Relaxed structures from a DFT study of these cases:
- the reaction OctSH → SH* + C8H17* (OctSH = 1-octanethiol) on bare Cu(111)
- the reaction OctSH → C8H17S* + H* (by S-H scission; OctSH = 1-octanethiol) on bare Cu(111)
- 1-octanethiol adsorbed on bare Cu(111)

They can include metastable forms and reference structures, such as a clean host or a free molecule. Learned potentials proposed many of the starting structures, and made any amorphous part.

A molecule (C8H18S), relaxed in r2SCAN+rVV10:
27
C8H18S
C -4.657 0.583 -0.23
C -3.414 -0.27 -0.445
C -2.133 0.435 -0.017
C -0.881 -0.406 -0.227
C 0.399 0.298 0.204
C 1.65 -0.545 -0.003
C 2.926 0.166 0.435
C 4.165 -0.685 0.215
S 5.715 0.085 0.779
H -5.563 0.061 -0.541
H -4.596 1.513 -0.799
H -4.77 0.849 0.823
H -3.509 -1.209 0.11
H -3.335 -0.548 -1.502
H -2.21 0.713 1.041
H -2.035 1.376 -0.571
H -0.803 -0.683 -1.286
H -0.98 -1.348 0.325
H 0.321 0.576 1.262
H 0.5 1.239 -0.35
H 1.55 -1.486 0.551
H 1.73 -0.822 -1.061
H 3.031 1.106 -0.119
H 2.86 0.439 1.493
H 4.267 -0.968 -0.834
H 4.101 -1.611 0.791
H 5.671 1.143 -0.046

A slab (C8Cu108H18S), relaxed in r2SCAN+rVV10 with the first 54 atoms held:
135
Lattice="13.0813 0 0 -6.5407 11.3288 0 0 0 30" pbc="T T F"
Cu 2.907 0 6
Cu 7.267 0 6
Cu 11.628 0 6
Cu 0.727 1.259 6
Cu 5.087 1.259 6
Cu 9.448 1.259 6
Cu -1.454 2.518 6
Cu 2.907 2.518 6
Cu 7.267 2.518 6
Cu 0.727 3.776 6
Cu 5.087 3.776 6
Cu 9.448 3.776 6
Cu -1.454 5.035 6
Cu 2.907 5.035 6
Cu 7.267 5.035 6
Cu -3.634 6.294 6
Cu 0.727 6.294 6
Cu 5.087 6.294 6
Cu -1.454 7.552 6
Cu 2.907 7.552 6
Cu 7.267 7.552 6
Cu -3.634 8.811 6
Cu 0.727 8.811 6
Cu 5.087 8.811 6
Cu -5.814 10.07 6
Cu -1.454 10.07 6
Cu 2.907 10.07 6
Cu 1.454 0 8.056
Cu 5.814 0 8.056
Cu 10.174 0 8.056
Cu -0.727 1.259 8.056
Cu 3.634 1.259 8.056
Cu 7.994 1.259 8.056
Cu 1.454 2.518 8.056
Cu 5.814 2.518 8.056
Cu 10.174 2.518 8.056
Cu -0.727 3.776 8.056
Cu 3.634 3.776 8.056
Cu 7.994 3.776 8.056
Cu -2.907 5.035 8.056
Cu 1.454 5.035 8.056
Cu 5.814 5.035 8.056
Cu -0.727 6.294 8.056
Cu 3.634 6.294 8.056
Cu 7.994 6.294 8.056
Cu -2.907 7.552 8.056
Cu 1.454 7.552 8.056
Cu 5.814 7.552 8.056
Cu -5.087 8.811 8.056
Cu -0.727 8.811 8.056
Cu 3.634 8.811 8.056
Cu -2.907 10.07 8.056
Cu 1.454 10.07 8.056
Cu 5.814 10.07 8.056
Cu 0.001 -0.001 10.099
Cu 4.357 0 10.094
Cu 2.179 1.261 10.098
Cu 6.537 1.259 10.098
Cu 10.9 1.255 10.098
Cu 0 2.516 10.097
Cu 4.359 2.517 10.099
Cu 8.716 2.513 10.097
Cu 2.182 3.776 10.098
Cu 6.539 3.775 10.099
Cu 10.896 3.773 10.092
Cu -0.001 5.033 10.094
Cu 4.36 5.034 10.099
Cu 8.718 5.03 10.091
Cu -2.176 6.306 10.126
Cu 2.183 6.294 10.091
Cu 6.54 6.292 10.1
Cu -0.021 7.548 10.127
Cu -4.361 7.552 10.098
Cu 4.364 7.551 10.098
Cu -2.173 8.794 10.132
Cu 2.183 8.807 10.089
Cu 6.542 8.811 10.099
Cu -4.359 10.071 10.095
Cu -0.002 10.07 10.091
Cu 4.363 10.067 10.097
Cu 2.18 11.325 10.098
Cu 2.904 0.001 12.135
Cu 7.271 0.009 12.13
Cu 0.727 1.256 12.136
Cu 5.085 1.264 12.138
Cu 9.446 1.259 12.133
Cu 2.906 2.515 12.138
Cu 7.264 2.518 12.138
Cu 11.629 2.507 12.128
Cu 0.732 3.769 12.134
Cu 5.085 3.775 12.137
Cu 9.442 3.772 12.131
Cu -1.451 5.007 12.113
Cu 2.912 5.03 12.141
Cu 7.259 5.029 12.14
Cu 0.749 6.275 12.115
Cu 5.085 6.291 12.138
Cu 9.418 6.28 12.118
Cu 2.909 7.55 12.133
Cu 7.257 7.55 12.138
Cu -3.66 8.818 12.125
Cu 0.743 8.824 12.1
Cu 5.086 8.808 12.138
Cu -1.45 10.092 12.119
Cu 2.914 10.068 12.13
Cu 7.26 10.072 12.139
Cu 5.086 11.325 12.135
Cu -1.455 7.544 12.287
H -0.035 9.735 14.49
S -1.611 7.457 14.618
H 0.791 7.291 14.717
H 8.055 0.231 14.786
H -0.965 1.671 14.797
H 9.673 2.107 14.819
H -1.799 4.028 14.756
H -1.644 6.125 14.823
H 2.339 9.179 14.878
H 3.949 11.069 14.892
C 0.043 7.771 15.356
C 0.272 9.269 15.441
H -0.221 3.92 15.548
C -1.271 3.63 15.634
C 9.969 0.194 15.749
C 10.174 1.701 15.712
C 11.638 2.118 15.681
C 1.734 9.623 15.682
C 1.96 11.129 15.697
H -0.37 9.704 16.214
H 0.051 7.298 16.339
H 7.96 0.251 16.538
H -0.919 1.706 16.55
H -1.694 4.105 16.525
H 9.675 2.165 16.572
H 2.088 9.176 16.618
H 3.899 11.103 16.647

A slab (C8Cu108H18S), relaxed in r2SCAN+rVV10 with the first 54 atoms held:
135
Lattice="13.0813 0 0 -6.5407 11.3288 0 0 0 30" pbc="T T F"
Cu 2.907 0 6
Cu 7.267 0 6
Cu 11.628 0 6
Cu 0.727 1.259 6
Cu 5.087 1.259 6
Cu 9.448 1.259 6
Cu -1.454 2.518 6
Cu 2.907 2.518 6
Cu 7.267 2.518 6
Cu 0.727 3.776 6
Cu 5.087 3.776 6
Cu 9.448 3.776 6
Cu -1.454 5.035 6
Cu 2.907 5.035 6
Cu 7.267 5.035 6
Cu -3.634 6.294 6
Cu 0.727 6.294 6
Cu 5.087 6.294 6
Cu -1.454 7.552 6
Cu 2.907 7.552 6
Cu 7.267 7.552 6
Cu -3.634 8.811 6
Cu 0.727 8.811 6
Cu 5.087 8.811 6
Cu -5.814 10.07 6
Cu -1.454 10.07 6
Cu 2.907 10.07 6
Cu 1.454 0 8.056
Cu 5.814 0 8.056
Cu 10.174 0 8.056
Cu -0.727 1.259 8.056
Cu 3.634 1.259 8.056
Cu 7.994 1.259 8.056
Cu 1.454 2.518 8.056
Cu 5.814 2.518 8.056
Cu 10.174 2.518 8.056
Cu -0.727 3.776 8.056
Cu 3.634 3.776 8.056
Cu 7.994 3.776 8.056
Cu -2.907 5.035 8.056
Cu 1.454 5.035 8.056
Cu 5.814 5.035 8.056
Cu -0.727 6.294 8.056
Cu 3.634 6.294 8.056
Cu 7.994 6.294 8.056
Cu -2.907 7.552 8.056
Cu 1.454 7.552 8.056
Cu 5.814 7.552 8.056
Cu -5.087 8.811 8.056
Cu -0.727 8.811 8.056
Cu 3.634 8.811 8.056
Cu -2.907 10.07 8.056
Cu 1.454 10.07 8.056
Cu 5.814 10.07 8.056
Cu 0.001 0.001 10.097
Cu 2.181 1.258 10.099
Cu 6.538 1.254 10.091
Cu 10.899 1.261 10.098
Cu 0.003 2.518 10.094
Cu 4.36 2.514 10.099
Cu 8.728 2.532 10.128
Cu 2.182 3.773 10.099
Cu 6.538 3.774 10.091
Cu 10.886 3.775 10.129
Cu 0.004 5.031 10.093
Cu 4.359 5.032 10.097
Cu 8.732 5.019 10.125
Cu -2.179 6.292 10.096
Cu 2.179 6.29 10.099
Cu 6.54 6.297 10.089
Cu -0.001 7.548 10.099
Cu 4.358 7.553 10.097
Cu 8.719 7.552 10.092
Cu -2.181 8.81 10.099
Cu 2.177 8.808 10.098
Cu 6.539 8.816 10.094
Cu -4.36 10.069 10.098
Cu -0.003 10.065 10.098
Cu 4.357 10.071 10.097
Cu -2.181 11.326 10.1
Cu 2.174 11.327 10.094
Cu 9.445 1.23 12.118
Cu 0.732 1.253 12.141
Cu 5.08 1.254 12.141
Cu -1.428 2.502 12.121
Cu 2.906 2.515 12.139
Cu 7.24 2.507 12.115
Cu 0.731 3.776 12.136
Cu 5.078 3.774 12.138
Cu 2.904 5.032 12.138
Cu 7.243 5.041 12.1
Cu -1.43 5.051 12.119
Cu -3.629 6.315 12.118
Cu 0.731 6.297 12.142
Cu 5.077 6.293 12.128
Cu 2.904 7.548 12.135
Cu -1.452 7.557 12.14
Cu 7.263 7.558 12.122
Cu -3.634 8.816 12.138
Cu 0.721 8.808 12.136
Cu 5.087 8.81 12.128
Cu -5.812 10.071 12.135
Cu -1.456 10.068 12.14
Cu 2.901 10.058 12.129
Cu -3.634 11.327 12.137
Cu 0.717 11.325 12.132
Cu 5.091 11.321 12.13
Cu 9.451 3.779 12.281
H 8.028 5.923 14.383
S 9.629 3.56 14.592
H 6.553 7.797 14.735
H 2.545 9.293 14.663
H 9.921 0.354 14.763
H 7.288 3.493 14.813
H 4.978 9.71 14.791
H 5.693 5.412 14.931
H 4.127 7.337 14.852
H 10.332 4.651 14.961
H 8.296 0.185 15.435
C 8.044 4.032 15.393
C 7.785 5.527 15.381
C 2.982 9.719 15.581
C 2.802 11.23 15.577
C 6.336 5.885 15.688
C 6.112 7.392 15.661
C 4.645 7.794 15.709
C 4.444 9.302 15.665
H 8.463 6.026 16.083
H 8.062 3.623 16.405
H 2.421 9.274 16.41
H 9.697 0.346 16.511
H 6.66 7.865 16.485
H 4.912 9.764 16.544
H 4.17 7.381 16.608
H 6.03 5.473 16.657

A slab (C8Cu108H18S), relaxed in r2SCAN+rVV10 with the first 54 atoms held:
135
Lattice="13.0813 0 0 -6.5407 11.3288 0 0 0 30" pbc="T T F"
Cu 2.907 0 6
Cu 7.267 0 6
Cu 11.628 0 6
Cu 0.727 1.259 6
Cu 5.087 1.259 6
Cu 9.448 1.259 6
Cu -1.454 2.518 6
Cu 2.907 2.518 6
Cu 7.267 2.518 6
Cu 0.727 3.776 6
Cu 5.087 3.776 6
Cu 9.448 3.776 6
Cu -1.454 5.035 6
Cu 2.907 5.035 6
Cu 7.267 5.035 6
Cu -3.634 6.294 6
Cu 0.727 6.294 6
Cu 5.087 6.294 6
Cu -1.454 7.552 6
Cu 2.907 7.552 6
Cu 7.267 7.552 6
Cu -3.634 8.811 6
Cu 0.727 8.811 6
Cu 5.087 8.811 6
Cu -5.814 10.07 6
Cu -1.454 10.07 6
Cu 2.907 10.07 6
Cu 1.454 0 8.056
Cu 5.814 0 8.056
Cu 10.174 0 8.056
Cu -0.727 1.259 8.056
Cu 3.634 1.259 8.056
Cu 7.994 1.259 8.056
Cu 1.454 2.518 8.056
Cu 5.814 2.518 8.056
Cu 10.174 2.518 8.056
Cu -0.727 3.776 8.056
Cu 3.634 3.776 8.056
Cu 7.994 3.776 8.056
Cu -2.907 5.035 8.056
Cu 1.454 5.035 8.056
Cu 5.814 5.035 8.056
Cu -0.727 6.294 8.056
Cu 3.634 6.294 8.056
Cu 7.994 6.294 8.056
Cu -2.907 7.552 8.056
Cu 1.454 7.552 8.056
Cu 5.814 7.552 8.056
Cu -5.087 8.811 8.056
Cu -0.727 8.811 8.056
Cu 3.634 8.811 8.056
Cu -2.907 10.07 8.056
Cu 1.454 10.07 8.056
Cu 5.814 10.07 8.056
Cu 13.08 -0.001 10.098
Cu 2.18 1.259 10.098
Cu 6.539 1.254 10.099
Cu 10.898 1.253 10.087
Cu 0.002 2.517 10.091
Cu 4.359 2.517 10.098
Cu 8.72 2.512 10.093
Cu -2.172 3.79 10.128
Cu 2.183 3.778 10.092
Cu 6.539 3.774 10.098
Cu -0.016 5.033 10.124
Cu 4.362 5.035 10.097
Cu 8.718 5.034 10.095
Cu -2.174 6.275 10.13
Cu 2.183 6.29 10.092
Cu 6.538 6.295 10.096
Cu -0.002 7.549 10.095
Cu 4.359 7.551 10.099
Cu 8.719 7.552 10.092
Cu -2.185 8.808 10.095
Cu 2.18 8.807 10.098
Cu 6.539 8.81 10.098
Cu -4.364 10.071 10.098
Cu -0.002 10.065 10.099
Cu 4.36 10.067 10.098
Cu -2.182 11.325 10.102
Cu 2.178 11.321 10.096
Cu 9.448 1.248 12.123
Cu 0.727 1.251 12.137
Cu 5.081 1.258 12.134
Cu 2.908 2.514 12.139
Cu 7.255 2.513 12.13
Cu 11.632 2.483 12.104
Cu 0.746 3.757 12.116
Cu 5.082 3.776 12.136
Cu 9.423 3.77 12.111
Cu 2.908 5.032 12.136
Cu 7.253 5.036 12.131
Cu 0.747 6.308 12.115
Cu 5.083 6.291 12.138
Cu 9.421 6.301 12.122
Cu -1.45 7.57 12.121
Cu 2.912 7.551 12.141
Cu 7.258 7.553 12.138
Cu -3.641 8.808 12.128
Cu 0.732 8.811 12.136
Cu 5.085 8.807 12.137
Cu -1.454 10.068 12.137
Cu 2.908 10.064 12.137
Cu 7.262 10.066 12.135
Cu -3.641 11.327 12.133
Cu 0.729 11.324 12.133
Cu 5.086 11.317 12.138
Cu -1.453 5.029 12.281
H 9.281 3.849 14.399
S -1.316 5.105 14.622
H -1.236 10.032 14.564
H 7.421 0.07 14.695
H 5.152 1.16 14.744
H 7.249 2.536 14.664
H -1.493 2.702 14.654
H 9.514 1.419 14.751
H 0.009 4.91 14.783
H -3.529 11.088 14.783
C -1.88 3.494 15.304
C 9.685 3.468 15.354
H -3.486 9.447 15.425
C -1.577 10.491 15.509
C 5.533 0.57 15.594
C 7.054 0.609 15.585
C 7.619 2.021 15.567
C 9.141 2.061 15.564
C -3.095 10.457 15.569
H 9.319 4.151 16.127
H -1.439 3.392 16.296
H -1.152 9.868 16.305
H 7.446 0.058 16.449
H 7.23 2.593 16.418
H 5.155 1.069 16.496
H 9.533 1.634 16.495
H -3.462 10.833 16.528

A slab (C8Cu108H18S), relaxed in r2SCAN+rVV10 with the first 54 atoms held:
135
Lattice="13.0813 0 0 -6.5407 11.3288 0 0 0 30" pbc="T T F"
Cu 2.907 0 6
Cu 7.267 0 6
Cu 11.628 0 6
Cu 0.727 1.259 6
Cu 5.087 1.259 6
Cu 9.448 1.259 6
Cu -1.454 2.518 6
Cu 2.907 2.518 6
Cu 7.267 2.518 6
Cu 0.727 3.776 6
Cu 5.087 3.776 6
Cu 9.448 3.776 6
Cu -1.454 5.035 6
Cu 2.907 5.035 6
Cu 7.267 5.035 6
Cu -3.634 6.294 6
Cu 0.727 6.294 6
Cu 5.087 6.294 6
Cu -1.454 7.552 6
Cu 2.907 7.552 6
Cu 7.267 7.552 6
Cu -3.634 8.811 6
Cu 0.727 8.811 6
Cu 5.087 8.811 6
Cu -5.814 10.07 6
Cu -1.454 10.07 6
Cu 2.907 10.07 6
Cu 1.454 0 8.056
Cu 5.814 0 8.056
Cu 10.174 0 8.056
Cu -0.727 1.259 8.056
Cu 3.634 1.259 8.056
Cu 7.994 1.259 8.056
Cu 1.454 2.518 8.056
Cu 5.814 2.518 8.056
Cu 10.174 2.518 8.056
Cu -0.727 3.776 8.056
Cu 3.634 3.776 8.056
Cu 7.994 3.776 8.056
Cu -2.907 5.035 8.056
Cu 1.454 5.035 8.056
Cu 5.814 5.035 8.056
Cu -0.727 6.294 8.056
Cu 3.634 6.294 8.056
Cu 7.994 6.294 8.056
Cu -2.907 7.552 8.056
Cu 1.454 7.552 8.056
Cu 5.814 7.552 8.056
Cu -5.087 8.811 8.056
Cu -0.727 8.811 8.056
Cu 3.634 8.811 8.056
Cu -2.907 10.07 8.056
Cu 1.454 10.07 8.056
Cu 5.814 10.07 8.056
Cu 4.361 0 10.097
Cu 2.18 1.26 10.095
Cu 6.542 1.256 10.099
Cu 10.897 1.256 10.094
Cu -0.003 2.516 10.092
Cu 4.363 2.518 10.096
Cu 8.721 2.511 10.092
Cu -2.174 3.79 10.126
Cu 2.184 3.779 10.088
Cu 6.542 3.774 10.099
Cu -0.022 5.036 10.127
Cu 4.364 5.034 10.098
Cu 8.72 5.033 10.096
Cu -2.175 6.279 10.13
Cu 2.183 6.291 10.092
Cu 6.54 6.291 10.099
Cu 4.36 7.549 10.1
Cu -4.362 7.553 10.093
Cu -0.001 7.551 10.097
Cu -2.184 8.81 10.095
Cu 2.182 8.807 10.099
Cu 6.539 8.808 10.098
Cu -4.365 10.071 10.095
Cu 0.001 10.068 10.098
Cu 4.358 10.066 10.098
Cu 2.179 11.323 10.098
Cu 6.537 11.325 10.096
Cu 7.27 -0.001 12.137
Cu 0.73 1.245 12.124
Cu 5.087 1.26 12.134
Cu 9.445 1.252 12.135
Cu 2.915 2.515 12.13
Cu 7.261 2.511 12.141
Cu 11.628 2.489 12.116
Cu 0.748 3.762 12.1
Cu 5.087 3.775 12.138
Cu 9.419 3.762 12.115
Cu 2.911 5.033 12.134
Cu 7.258 5.032 12.14
Cu 0.746 6.305 12.119
Cu 5.085 6.291 12.138
Cu 9.418 6.301 12.122
Cu -1.447 7.576 12.122
Cu 2.912 7.551 12.141
Cu 7.258 7.553 12.138
Cu -3.639 8.811 12.128
Cu 0.734 8.814 12.136
Cu 5.085 8.808 12.137
Cu -1.45 10.079 12.131
Cu 2.906 10.067 12.139
Cu 7.263 10.065 12.134
Cu -3.635 11.325 12.126
Cu 5.084 11.319 12.137
Cu -1.456 5.024 12.283
H -0.121 2.743 14.404
S -1.652 5.153 14.598
H 1.343 0.847 14.736
H -2.059 8.258 14.748
H -1.205 10.631 14.669
H 3.776 1.271 14.84
H 0.691 5.161 14.825
H -3.644 10.239 14.8
H 2.231 3.218 14.92
H 10.712 4.058 14.921
C 0.144 3.14 15.396
C -0.08 4.64 15.402
H -0.443 8.399 15.444
C -1.487 8.697 15.574
C -1.647 10.209 15.586
C 3.255 0.828 15.703
C 1.793 1.247 15.659
C 1.591 2.757 15.685
C -3.103 10.646 15.67
H -0.534 2.661 16.11
H -0.09 5.051 16.413
H -1.079 10.644 16.417
H 1.243 0.782 16.486
H -1.86 8.248 16.499
H 3.74 1.243 16.595
H 1.914 3.167 16.649
H -3.575 10.197 16.553

A slab (C8Cu108H18S), relaxed in r2SCAN+rVV10 with the first 54 atoms held:
135
Lattice="13.0813 0 0 -6.5407 11.3288 0 0 0 30" pbc="T T F"
Cu 2.907 0 6
Cu 7.267 0 6
Cu 11.628 0 6
Cu 0.727 1.259 6
Cu 5.087 1.259 6
Cu 9.448 1.259 6
Cu -1.454 2.518 6
Cu 2.907 2.518 6
Cu 7.267 2.518 6
Cu 0.727 3.776 6
Cu 5.087 3.776 6
Cu 9.448 3.776 6
Cu -1.454 5.035 6
Cu 2.907 5.035 6
Cu 7.267 5.035 6
Cu -3.634 6.294 6
Cu 0.727 6.294 6
Cu 5.087 6.294 6
Cu -1.454 7.552 6
Cu 2.907 7.552 6
Cu 7.267 7.552 6
Cu -3.634 8.811 6
Cu 0.727 8.811 6
Cu 5.087 8.811 6
Cu -5.814 10.07 6
Cu -1.454 10.07 6
Cu 2.907 10.07 6
Cu 1.454 0 8.056
Cu 5.814 0 8.056
Cu 10.174 0 8.056
Cu -0.727 1.259 8.056
Cu 3.634 1.259 8.056
Cu 7.994 1.259 8.056
Cu 1.454 2.518 8.056
Cu 5.814 2.518 8.056
Cu 10.174 2.518 8.056
Cu -0.727 3.776 8.056
Cu 3.634 3.776 8.056
Cu 7.994 3.776 8.056
Cu -2.907 5.035 8.056
Cu 1.454 5.035 8.056
Cu 5.814 5.035 8.056
Cu -0.727 6.294 8.056
Cu 3.634 6.294 8.056
Cu 7.994 6.294 8.056
Cu -2.907 7.552 8.056
Cu 1.454 7.552 8.056
Cu 5.814 7.552 8.056
Cu -5.087 8.811 8.056
Cu -0.727 8.811 8.056
Cu 3.634 8.811 8.056
Cu -2.907 10.07 8.056
Cu 1.454 10.07 8.056
Cu 5.814 10.07 8.056
Cu 2.18 1.254 10.099
Cu 6.541 1.261 10.089
Cu 10.904 1.256 10.096
Cu 0.001 2.512 10.099
Cu 4.359 2.516 10.097
Cu 8.72 2.515 10.092
Cu -2.18 3.774 10.099
Cu 2.178 3.772 10.098
Cu 6.54 3.78 10.094
Cu -0.002 5.029 10.099
Cu 4.358 5.035 10.096
Cu 8.722 5.033 10.098
Cu -2.179 6.29 10.1
Cu 2.175 6.291 10.094
Cu 6.543 6.294 10.097
Cu -0.001 7.546 10.091
Cu -4.359 7.55 10.099
Cu 4.359 7.553 10.099
Cu -2.18 8.806 10.099
Cu 2.189 8.824 10.128
Cu 6.545 8.811 10.093
Cu -4.357 10.066 10.098
Cu -0.002 10.066 10.09
Cu 4.346 10.067 10.129
Cu -6.537 11.323 10.093
Cu -2.181 11.325 10.097
Cu 2.192 11.311 10.125
Cu 7.243 0.004 12.101
Cu 11.651 0.014 12.119
Cu 0.732 1.258 12.141
Cu 5.078 1.258 12.129
Cu 9.454 1.28 12.117
Cu -1.45 2.521 12.14
Cu 2.905 2.511 12.135
Cu 7.264 2.523 12.122
Cu 0.724 3.772 12.137
Cu 5.088 3.776 12.127
Cu 9.448 3.78 12.138
Cu -1.454 5.032 12.14
Cu 2.902 5.022 12.129
Cu 7.27 5.035 12.133
Cu -3.632 6.291 12.137
Cu 0.719 6.289 12.133
Cu 5.093 6.286 12.131
Cu -1.459 7.546 12.141
Cu 2.906 7.523 12.119
Cu 7.276 7.547 12.138
Cu -3.633 8.808 12.138
Cu 0.701 8.8 12.116
Cu 5.113 8.794 12.122
Cu -5.809 10.068 12.136
Cu -1.461 10.067 12.136
Cu -3.635 11.324 12.139
Cu 2.909 10.071 12.28
H 7.997 0.883 14.363
S 3.073 9.853 14.592
H 6.528 2.762 14.722
H 2.535 4.29 14.71
H 4.97 4.681 14.8
H 3.392 6.669 14.788
H 0.734 9.786 14.839
H 4.104 2.314 14.889
H 5.673 0.379 14.962
H 3.79 10.931 14.968
C 7.774 0.5 15.372
C 1.495 10.337 15.402
H 1.779 6.521 15.491
C 2.988 4.712 15.621
C 2.824 6.225 15.614
C 6.33 0.862 15.701
C 6.106 2.368 15.661
C 4.641 2.773 15.733
C 4.447 4.282 15.684
H 8.465 1.012 16.052
H 1.525 9.942 16.419
H 6.671 2.85 16.468
H 2.434 4.276 16.459
H 3.2 6.669 16.54
H 4.181 2.367 16.643
H 4.933 4.746 16.552
H 6.044 0.461 16.681

A slab (C8Cu108H18S), relaxed in r2SCAN+rVV10 with the first 54 atoms held:
135
Lattice="13.0813 0 0 -6.5407 11.3288 0 0 0 30" pbc="T T F"
Cu 2.907 0 6
Cu 7.267 0 6
Cu 11.628 0 6
Cu 0.727 1.259 6
Cu 5.087 1.259 6
Cu 9.448 1.259 6
Cu -1.454 2.518 6
Cu 2.907 2.518 6
Cu 7.267 2.518 6
Cu 0.727 3.776 6
Cu 5.087 3.776 6
Cu 9.448 3.776 6
Cu -1.454 5.035 6
Cu 2.907 5.035 6
Cu 7.267 5.035 6
Cu -3.634 6.294 6
Cu 0.727 6.294 6
Cu 5.087 6.294 6
Cu -1.454 7.552 6
Cu 2.907 7.552 6
Cu 7.267 7.552 6
Cu -3.634 8.811 6
Cu 0.727 8.811 6
Cu 5.087 8.811 6
Cu -5.814 10.07 6
Cu -1.454 10.07 6
Cu 2.907 10.07 6
Cu 1.454 0 8.056
Cu 5.814 0 8.056
Cu 10.174 0 8.056
Cu -0.727 1.259 8.056
Cu 3.634 1.259 8.056
Cu 7.994 1.259 8.056
Cu 1.454 2.518 8.056
Cu 5.814 2.518 8.056
Cu 10.174 2.518 8.056
Cu -0.727 3.776 8.056
Cu 3.634 3.776 8.056
Cu 7.994 3.776 8.056
Cu -2.907 5.035 8.056
Cu 1.454 5.035 8.056
Cu 5.814 5.035 8.056
Cu -0.727 6.294 8.056
Cu 3.634 6.294 8.056
Cu 7.994 6.294 8.056
Cu -2.907 7.552 8.056
Cu 1.454 7.552 8.056
Cu 5.814 7.552 8.056
Cu -5.087 8.811 8.056
Cu -0.727 8.811 8.056
Cu 3.634 8.811 8.056
Cu -2.907 10.07 8.056
Cu 1.454 10.07 8.056
Cu 5.814 10.07 8.056
Cu 4.36 0.003 10.098
Cu 2.181 1.26 10.091
Cu 6.54 1.259 10.093
Cu 10.907 1.259 10.103
Cu -0.004 2.526 10.139
Cu 4.364 2.521 10.099
Cu 8.73 2.526 10.108
Cu -2.167 3.773 10.124
Cu 2.179 3.773 10.083
Cu 6.543 3.779 10.092
Cu -0.018 5.033 10.114
Cu 4.344 5.033 10.12
Cu 8.728 5.026 10.11
Cu -2.179 6.293 10.106
Cu 2.182 6.291 10.086
Cu 6.541 6.295 10.09
Cu 0.007 7.538 10.116
Cu 4.361 7.547 10.098
Cu -4.361 7.553 10.095
Cu -2.185 8.818 10.088
Cu 2.177 8.806 10.1
Cu 6.539 8.81 10.098
Cu -4.363 10.073 10.099
Cu -0.005 10.07 10.095
Cu 4.356 10.062 10.093
Cu 2.178 11.326 10.098
Cu 6.541 11.325 10.091
Cu 7.259 0.002 12.131
Cu 0.752 1.227 12.128
Cu 9.433 1.222 12.116
Cu 5.089 1.259 12.137
Cu 2.921 2.492 12.122
Cu 7.25 2.517 12.122
Cu 5.084 3.773 12.137
Cu 7.249 5.039 12.128
Cu 5.085 6.289 12.136
Cu 9.417 6.336 12.128
Cu -1.453 7.603 12.126
Cu 2.922 7.569 12.126
Cu 7.257 7.55 12.137
Cu -3.634 8.819 12.136
Cu 0.727 8.824 12.129
Cu 5.094 8.797 12.138
Cu -5.806 10.056 12.137
Cu -1.455 10.084 12.135
Cu 2.91 10.062 12.139
Cu -3.627 11.319 12.137
Cu 5.1 11.276 12.124
Cu 11.652 2.415 12.193
Cu 0.752 3.769 12.165
Cu 9.419 3.775 12.174
Cu 2.913 5.033 12.18
Cu -1.467 5.138 12.182
Cu 0.747 6.313 12.17
H 1.462 5.027 13.098
S -2.132 3.776 13.867
H 9.916 1.14 14.585
H 8.147 2.925 14.641
H 7.515 0.481 14.731
H 2.07 7.568 14.712
H 0.344 9.36 14.75
H 2.739 10.038 14.661
H -0.36 6.905 14.828
C 9.93 3.826 15.422
C 9.331 1.337 15.497
C 8.837 2.776 15.484
H 9.524 4.837 15.455
C 8.198 0.324 15.582
H 0.669 5.725 15.637
C 1.474 7.75 15.62
C 1.004 9.198 15.618
C 2.139 10.21 15.572
C 0.32 6.759 15.676
H 10.655 3.704 16.229
H 10.027 1.192 16.332
H 8.255 2.973 16.393
H 2.823 10.041 16.413
H 7.6 0.508 16.484
H 2.154 7.584 16.463
H 0.382 9.383 16.503
H -0.265 6.889 16.591
